Relaxed structures from a DFT study of atomic Si adsorbed on Ru(0001) precovered with 15.7 Si per nm²

They can include metastable forms and reference structures, such as a clean host or a free molecule. Learned potentials proposed many of the starting structures, and made any amorphous part.

A slab (Ru64Si17), relaxed in rev-vdW-DF2 with the first 32 atoms held:
81
Lattice="10.8425 0 0 -5.4212 9.3898 0 0 0 22.5" pbc="T T F"
Ru 0 1.565 6
Ru 2.711 1.565 6
Ru 5.421 1.565 6
Ru 8.132 1.565 6
Ru -1.355 3.912 6
Ru 1.355 3.912 6
Ru 4.066 3.912 6
Ru 6.777 3.912 6
Ru -2.711 6.26 6
Ru 0 6.26 6
Ru 2.711 6.26 6
Ru 5.421 6.26 6
Ru -4.066 8.607 6
Ru -1.355 8.607 6
Ru 1.355 8.607 6
Ru 4.066 8.607 6
Ru 1.355 0.783 8.138
Ru 4.066 0.783 8.138
Ru 6.777 0.783 8.138
Ru 9.487 0.783 8.138
Ru 0 3.13 8.138
Ru 2.711 3.13 8.138
Ru 5.421 3.13 8.138
Ru 8.132 3.13 8.138
Ru -1.355 5.477 8.138
Ru 1.355 5.477 8.138
Ru 4.066 5.477 8.138
Ru 6.777 5.477 8.138
Ru -2.711 7.825 8.138
Ru 0 7.825 8.138
Ru 2.711 7.825 8.138
Ru 5.421 7.825 8.138
Ru 0.007 1.565 10.247
Ru 2.717 1.561 10.239
Ru 5.427 1.565 10.248
Ru 8.139 1.565 10.242
Ru -1.345 3.907 10.239
Ru 1.359 3.907 10.247
Ru 4.074 3.908 10.248
Ru 6.778 3.906 10.239
Ru -2.704 6.262 10.239
Ru 0.004 6.254 10.242
Ru 5.428 6.256 10.244
Ru -4.059 8.603 10.248
Ru -1.352 8.602 10.248
Ru 2.717 6.269 10.25
Ru 1.372 8.598 10.251
Ru 4.061 8.598 10.25
Ru 1.359 0.785 12.386
Ru 4.065 0.783 12.387
Ru 6.78 0.793 12.405
Ru 9.485 0.795 12.402
Ru 0.002 3.128 12.419
Ru 2.71 3.125 12.386
Ru 5.416 3.128 12.422
Ru 8.132 3.141 12.38
Ru -1.365 5.472 12.38
Ru 1.344 5.473 12.403
Ru 4.072 5.473 12.406
Ru 6.784 5.473 12.382
Ru -2.712 7.83 12.422
Ru -0.008 7.817 12.406
Ru 2.71 7.825 12.427
Ru 5.428 7.821 12.407
Si 2.706 6.12 14.32
Si 1.259 8.663 14.315
Si 4.184 8.681 14.321
Si 0.032 1.562 14.418
Si 2.726 1.556 14.398
Si 5.418 1.559 14.421
Si 8.144 1.663 14.385
Si -1.344 3.906 14.412
Si 1.374 3.886 14.418
Si 4.061 3.885 14.424
Si 6.787 3.912 14.412
Si -0.078 6.2 14.385
Si 5.505 6.211 14.38
Si -2.705 6.251 14.412
Si -4.045 8.624 14.424
Si -1.352 8.613 14.421
Si 2.722 7.817 16.067

A slab (Ru64Si17), relaxed in rev-vdW-DF2 with the first 32 atoms held:
81
Lattice="10.8425 0 0 -5.4212 9.3898 0 0 0 22.5" pbc="T T F"
Ru 0 1.565 6
Ru 2.711 1.565 6
Ru 5.421 1.565 6
Ru 8.132 1.565 6
Ru -1.355 3.912 6
Ru 1.355 3.912 6
Ru 4.066 3.912 6
Ru 6.777 3.912 6
Ru -2.711 6.26 6
Ru 0 6.26 6
Ru 2.711 6.26 6
Ru 5.421 6.26 6
Ru -4.066 8.607 6
Ru -1.355 8.607 6
Ru 1.355 8.607 6
Ru 4.066 8.607 6
Ru 1.355 0.783 8.138
Ru 4.066 0.783 8.138
Ru 6.777 0.783 8.138
Ru 9.487 0.783 8.138
Ru 0 3.13 8.138
Ru 2.711 3.13 8.138
Ru 5.421 3.13 8.138
Ru 8.132 3.13 8.138
Ru -1.355 5.477 8.138
Ru 1.355 5.477 8.138
Ru 4.066 5.477 8.138
Ru 6.777 5.477 8.138
Ru -2.711 7.825 8.138
Ru 0 7.825 8.138
Ru 2.711 7.825 8.138
Ru 5.421 7.825 8.138
Ru 0 1.563 10.249
Ru 2.718 1.561 10.234
Ru 5.426 1.56 10.233
Ru 1.357 3.913 10.249
Ru 4.072 3.909 10.235
Ru -4.06 8.603 10.236
Ru -1.349 8.606 10.233
Ru 1.362 8.603 10.236
Ru 8.145 1.563 10.251
Ru -1.35 3.909 10.251
Ru 6.788 3.916 10.252
Ru -2.708 6.248 10.252
Ru 0.008 6.25 10.251
Ru 2.716 6.254 10.251
Ru 5.43 6.255 10.254
Ru 4.073 8.606 10.251
Ru 1.366 0.788 12.374
Ru 4.068 0.782 12.39
Ru 6.769 0.785 12.374
Ru 9.487 0.787 12.434
Ru 0.006 3.126 12.417
Ru 2.711 3.119 12.374
Ru 5.418 3.115 12.373
Ru 8.126 3.125 12.42
Ru -1.354 5.485 12.42
Ru 1.351 5.475 12.434
Ru 4.063 5.46 12.405
Ru 6.778 5.477 12.445
Ru -2.699 7.835 12.373
Ru -0.007 7.831 12.374
Ru 2.699 7.832 12.406
Ru 5.435 7.836 12.405
Si 2.71 6.249 14.322
Si 5.422 6.261 14.317
Si 4.072 8.613 14.323
Si 5.422 1.547 14.414
Si 0.053 1.574 14.419
Si 2.736 1.552 14.411
Si 8.105 1.57 14.424
Si 4.069 3.842 14.374
Si -1.343 3.905 14.417
Si 1.373 3.863 14.419
Si 6.764 3.862 14.418
Si -2.672 6.295 14.418
Si -0.017 6.282 14.424
Si -4.004 8.641 14.374
Si -1.342 8.616 14.414
Si 1.322 8.626 14.376
Si 4.07 7.039 16.191
